Relaxed structures from a DFT study of HMe-amd adsorbed on Al/Ir-terminated IrAl(110)

They can include metastable forms and reference structures, such as a clean host or a free molecule. Learned potentials proposed many of the starting structures, and made any amorphous part.

A slab (Al32C4H10Ir32N2), relaxed in rev-vdW-DF2 with the first 32 atoms held:
80
Lattice="10.4141 0 0 -3.4714 9.8185 0 0 0 22.5" pbc="T T F"
Ir 0.868 1.227 6
Al 3.471 1.227 6
Ir 6.075 1.227 6
Al 8.678 1.227 6
Al 0 3.682 6
Ir 2.603 3.682 6
Al 5.207 3.682 6
Ir 7.81 3.682 6
Ir -0.868 6.136 6
Al 1.736 6.136 6
Ir 4.339 6.136 6
Al 6.943 6.136 6
Al -1.736 8.591 6
Ir 0.868 8.591 6
Al 3.471 8.591 6
Ir 6.075 8.591 6
Al 0 0 8.126
Ir 2.603 0 8.126
Al 5.207 0 8.126
Ir 7.81 0 8.126
Ir -0.868 2.455 8.126
Al 1.736 2.455 8.126
Ir 4.339 2.455 8.126
Al 6.943 2.455 8.126
Al -1.736 4.909 8.126
Ir 0.868 4.909 8.126
Al 3.471 4.909 8.126
Ir 6.075 4.909 8.126
Ir -2.603 7.364 8.126
Al 0 7.364 8.126
Ir 2.603 7.364 8.126
Al 5.207 7.364 8.126
Al 8.681 1.228 10.243
Ir 6.059 1.252 10.223
Ir 2.608 3.661 10.225
Ir 7.789 3.69 10.196
Ir -0.88 6.137 10.187
Al 1.74 6.146 10.232
Ir 4.346 6.129 10.194
Ir 0.861 8.588 10.171
Ir 6.083 8.594 10.198
Ir 0.888 1.219 10.255
Al 3.474 1.213 10.278
Al -0.015 3.692 10.27
Al 5.193 3.667 10.337
Al 6.935 6.134 10.255
Al -1.744 8.58 10.294
Al 3.48 8.596 10.282
Ir 9.494 2.446 12.25
Ir 0.893 4.984 12.247
Ir 7.892 0.025 12.278
Ir 6.093 4.948 12.3
Ir 2.618 7.327 12.266
Ir 7.773 7.326 12.278
Ir -0.696 9.708 12.322
Ir 4.303 2.285 12.383
Al 3.52 4.907 12.436
Al 6.893 2.471 12.528
Al 1.611 2.597 12.482
Al -1.706 4.901 12.515
Al -0.007 7.332 12.505
Al 5.205 7.405 12.541
Al 1.87 9.747 12.468
Al 0.102 0.031 12.686
N 2.66 2.117 14.019
C 2.418 0.681 14.242
N 0.926 0.362 14.559
H 2.873 4.018 14.902
H -2.504 9.204 14.889
H 4.328 0.351 15.222
H 0.1 2.198 15.195
C 2.946 2.96 15.198
C 3.268 0.102 15.374
H -0.288 8.825 15.403
C 0.207 1.171 15.57
H 3.96 2.78 15.586
H 9.61 0.752 15.681
H 2.216 2.792 16.005
H 2.966 0.5 16.36
H 0.714 1.169 16.548

A slab (Al32C4H10Ir32N2), relaxed in rev-vdW-DF2 with the first 32 atoms held:
80
Lattice="10.4141 0 0 -3.4714 9.8185 0 0 0 22.5" pbc="T T F"
Ir 0.868 1.227 6
Al 3.471 1.227 6
Ir 6.075 1.227 6
Al 8.678 1.227 6
Al 0 3.682 6
Ir 2.603 3.682 6
Al 5.207 3.682 6
Ir 7.81 3.682 6
Ir -0.868 6.136 6
Al 1.736 6.136 6
Ir 4.339 6.136 6
Al 6.943 6.136 6
Al -1.736 8.591 6
Ir 0.868 8.591 6
Al 3.471 8.591 6
Ir 6.075 8.591 6
Al 0 0 8.126
Ir 2.603 0 8.126
Al 5.207 0 8.126
Ir 7.81 0 8.126
Ir -0.868 2.455 8.126
Al 1.736 2.455 8.126
Ir 4.339 2.455 8.126
Al 6.943 2.455 8.126
Al -1.736 4.909 8.126
Ir 0.868 4.909 8.126
Al 3.471 4.909 8.126
Ir 6.075 4.909 8.126
Ir -2.603 7.364 8.126
Al 0 7.364 8.126
Ir 2.603 7.364 8.126
Al 5.207 7.364 8.126
Ir 0.861 1.223 10.205
Ir 6.071 1.245 10.216
Ir 2.614 3.654 10.205
Ir 7.783 3.7 10.21
Ir -0.862 6.139 10.2
Ir 4.366 6.129 10.194
Ir 0.864 8.585 10.193
Ir 6.078 8.601 10.201
Al 3.463 1.217 10.289
Al 8.671 1.237 10.287
Al -0.002 3.679 10.266
Al 5.197 3.688 10.279
Al 1.754 6.114 10.286
Al 6.964 6.168 10.259
Al -1.735 8.595 10.261
Al 3.472 8.586 10.255
Ir 4.301 2.549 12.306
Ir 9.533 2.482 12.286
Ir 0.858 4.89 12.288
Ir 6.013 4.923 12.33
Ir -2.588 7.389 12.277
Ir 2.617 7.355 12.27
Ir -0.89 9.788 12.283
Ir 4.299 9.808 12.273
Al 1.704 9.799 12.414
Al 10.381 0.02 12.508
Al 1.737 2.453 12.506
Al 8.644 4.914 12.47
Al 0.013 7.342 12.507
Al 5.207 7.368 12.467
Al 6.978 2.409 12.675
Al 3.41 4.949 12.819
N 5.612 2.747 14.078
C 5.646 4.208 14.319
N 4.219 4.67 14.707
H 5.505 0.836 14.947
C 5.347 1.884 15.243
H 3.75 3.872 15.16
H 7.623 4.11 15.165
H 4.626 6.696 15.158
C 6.657 4.583 15.399
H 6.818 5.668 15.434
H 4.307 1.964 15.607
C 4.115 5.835 15.612
H 3.052 6.095 15.715
H 6.043 2.105 16.069
H 6.349 4.24 16.404
H 4.549 5.636 16.602

A slab (Al32C4H10Ir32N2), relaxed in rev-vdW-DF2 with the first 32 atoms held:
80
Lattice="10.4141 0 0 -3.4714 9.8185 0 0 0 22.5" pbc="T T F"
Ir 0.868 1.227 6
Al 3.471 1.227 6
Ir 6.075 1.227 6
Al 8.678 1.227 6
Al 0 3.682 6
Ir 2.603 3.682 6
Al 5.207 3.682 6
Ir 7.81 3.682 6
Ir -0.868 6.136 6
Al 1.736 6.136 6
Ir 4.339 6.136 6
Al 6.943 6.136 6
Al -1.736 8.591 6
Ir 0.868 8.591 6
Al 3.471 8.591 6
Ir 6.075 8.591 6
Al 0 0 8.126
Ir 2.603 0 8.126
Al 5.207 0 8.126
Ir 7.81 0 8.126
Ir -0.868 2.455 8.126
Al 1.736 2.455 8.126
Ir 4.339 2.455 8.126
Al 6.943 2.455 8.126
Al -1.736 4.909 8.126
Ir 0.868 4.909 8.126
Al 3.471 4.909 8.126
Ir 6.075 4.909 8.126
Ir -2.603 7.364 8.126
Al 0 7.364 8.126
Ir 2.603 7.364 8.126
Al 5.207 7.364 8.126
Ir 0.866 1.217 10.203
Al 8.654 1.212 10.246
Ir 6.029 1.252 10.228
Ir 2.61 3.681 10.238
Ir 7.816 3.68 10.183
Ir -0.816 6.102 10.217
Ir 4.35 6.146 10.194
Al 6.979 6.15 10.242
Al -1.731 8.565 10.244
Ir 0.874 8.588 10.197
Ir 6.076 8.587 10.195
Al 3.463 1.226 10.311
Al 0.014 3.673 10.303
Al 5.205 3.691 10.282
Al 1.745 6.133 10.309
Al 3.47 8.609 10.252
Ir 9.473 2.398 12.247
Ir 6.178 4.95 12.227
Ir 7.793 -0.001 12.271
Ir 4.359 2.5 12.343
Ir -2.569 7.352 12.272
Ir 2.638 7.44 12.274
Ir -0.89 9.717 12.265
Ir 0.911 4.858 12.382
Al 3.559 5.072 12.427
Al 5.179 0.045 12.529
Al 1.681 2.283 12.489
Al 6.932 2.45 12.512
Al -1.673 4.901 12.518
Al 0.035 7.306 12.521
Al 5.254 7.401 12.53
Al 6.903 9.758 12.507
N 3.445 3.956 13.955
C 1.976 4.087 14.201
N 1.445 2.695 14.428
H 0.42 2.768 14.536
H 5.373 4.221 14.719
C 4.352 4.099 15.112
H 3.048 1.589 15.24
H 2.064 6.007 15.207
C 1.641 5.006 15.373
H 0.551 5.115 15.447
C 2.019 1.86 15.505
H 1.431 0.933 15.558
H 4.113 5 15.7
H 4.34 3.224 15.779
H 2.018 4.616 16.335
H 1.992 2.367 16.482

A slab (Al32C4H10Ir32N2), relaxed in rev-vdW-DF2 with the first 32 atoms held:
80
Lattice="10.4141 0 0 -3.4714 9.8185 0 0 0 22.5" pbc="T T F"
Ir 0.868 1.227 6
Al 3.471 1.227 6
Ir 6.075 1.227 6
Al 8.678 1.227 6
Al 0 3.682 6
Ir 2.603 3.682 6
Al 5.207 3.682 6
Ir 7.81 3.682 6
Ir -0.868 6.136 6
Al 1.736 6.136 6
Ir 4.339 6.136 6
Al 6.943 6.136 6
Al -1.736 8.591 6
Ir 0.868 8.591 6
Al 3.471 8.591 6
Ir 6.075 8.591 6
Al 0 0 8.126
Ir 2.603 0 8.126
Al 5.207 0 8.126
Ir 7.81 0 8.126
Ir -0.868 2.455 8.126
Al 1.736 2.455 8.126
Ir 4.339 2.455 8.126
Al 6.943 2.455 8.126
Al -1.736 4.909 8.126
Ir 0.868 4.909 8.126
Al 3.471 4.909 8.126
Ir 6.075 4.909 8.126
Ir -2.603 7.364 8.126
Al 0 7.364 8.126
Ir 2.603 7.364 8.126
Al 5.207 7.364 8.126
Ir 0.857 1.221 10.189
Ir 6.078 1.235 10.191
Ir 2.554 3.719 10.246
Ir 7.808 3.684 10.204
Ir -0.834 6.099 10.234
Ir 4.307 6.162 10.214
Ir 0.892 8.585 10.195
Ir 6.069 8.601 10.196
Al 3.468 1.232 10.25
Al 8.677 1.238 10.263
Al -0.018 3.667 10.305
Al 5.196 3.7 10.284
Al 1.745 6.139 10.288
Al 6.931 6.136 10.26
Al -1.747 8.591 10.273
Al 3.486 8.618 10.295
Ir 2.616 0.006 12.272
Ir 7.84 0.065 12.293
Ir 9.523 2.432 12.306
Ir 4.309 2.455 12.257
Ir 6.075 4.939 12.289
Ir 2.609 7.349 12.342
Ir 7.766 7.348 12.272
Al -0.109 7.428 12.34
Al 5.224 0.045 12.446
Al 1.69 2.39 12.366
Al 6.91 2.487 12.541
Al 8.655 4.885 12.513
Ir 0.874 5.044 12.466
Al 5.196 7.392 12.481
Al -3.457 9.802 12.559
Al 3.561 4.894 12.671
N 2.215 4.732 14.208
N 2.013 7.098 14.437
C 1.316 5.777 14.452
H 1.302 7.819 14.623
H 2.927 2.852 14.816
H 1.204 3.119 15.223
C 2.194 3.6 15.151
H 3.839 6.48 15.309
H 3.51 8.233 15.378
H -0.269 4.731 15.488
H -0.43 6.495 15.475
C 3.063 7.236 15.482
C 0.294 5.67 15.561
H 2.497 3.965 16.147
H 2.636 7.116 16.492
H 0.767 5.724 16.558

A slab (Al32C4H10Ir32N2), relaxed in rev-vdW-DF2 with the first 32 atoms held:
80
Lattice="10.4141 0 0 -3.4714 9.8185 0 0 0 22.5" pbc="T T F"
Ir 0.868 1.227 6
Al 3.471 1.227 6
Ir 6.075 1.227 6
Al 8.678 1.227 6
Al 0 3.682 6
Ir 2.603 3.682 6
Al 5.207 3.682 6
Ir 7.81 3.682 6
Ir -0.868 6.136 6
Al 1.736 6.136 6
Ir 4.339 6.136 6
Al 6.943 6.136 6
Al -1.736 8.591 6
Ir 0.868 8.591 6
Al 3.471 8.591 6
Ir 6.075 8.591 6
Al 0 0 8.126
Ir 2.603 0 8.126
Al 5.207 0 8.126
Ir 7.81 0 8.126
Ir -0.868 2.455 8.126
Al 1.736 2.455 8.126
Ir 4.339 2.455 8.126
Al 6.943 2.455 8.126
Al -1.736 4.909 8.126
Ir 0.868 4.909 8.126
Al 3.471 4.909 8.126
Ir 6.075 4.909 8.126
Ir -2.603 7.364 8.126
Al 0 7.364 8.126
Ir 2.603 7.364 8.126
Al 5.207 7.364 8.126
Ir 0.874 1.228 10.237
Ir 6.081 1.223 10.183
Ir 7.864 3.646 10.221
Ir 2.615 3.694 10.192
Al 5.244 3.696 10.241
Ir -0.864 6.134 10.198
Ir 4.34 6.131 10.194
Al 6.948 6.112 10.247
Al 1.732 6.153 10.25
Ir 0.818 8.615 10.225
Al 3.446 8.574 10.244
Ir 6.073 8.582 10.204
Al 3.469 1.238 10.278
Al 8.695 1.216 10.297
Al 0.009 3.675 10.318
Al -1.75 8.591 10.312
Ir 4.443 2.497 12.226
Ir 4.27 9.763 12.24
Ir 2.614 0.048 12.333
Ir 6.11 4.898 12.273
Ir 0.898 4.991 12.276
Ir 7.785 7.27 12.27
Ir 2.579 7.36 12.268
Ir -0.83 2.377 12.392
Al 1.834 2.635 12.427
Al 7.003 2.451 12.508
Al -1.698 4.852 12.52
Al 3.519 4.947 12.535
Al 5.164 7.299 12.495
Al -0.034 7.413 12.534
Al 6.857 9.641 12.543
Al 1.716 9.81 12.494
N 1.712 1.517 13.941
C 0.245 1.616 14.208
N 10.275 0.181 14.525
H 8.189 0.372 14.775
H 3.626 1.546 14.781
H -2.813 9.561 15.007
C 2.585 1.526 15.128
H 0.366 3.547 15.165
C 5.581 9.757 15.309
C -0.076 2.56 15.363
H 5.423 8.673 15.388
H 9.253 2.696 15.453
H 2.414 2.421 15.749
H 2.454 0.626 15.756
H 9.125 0.375 16.316
H 0.306 2.179 16.329
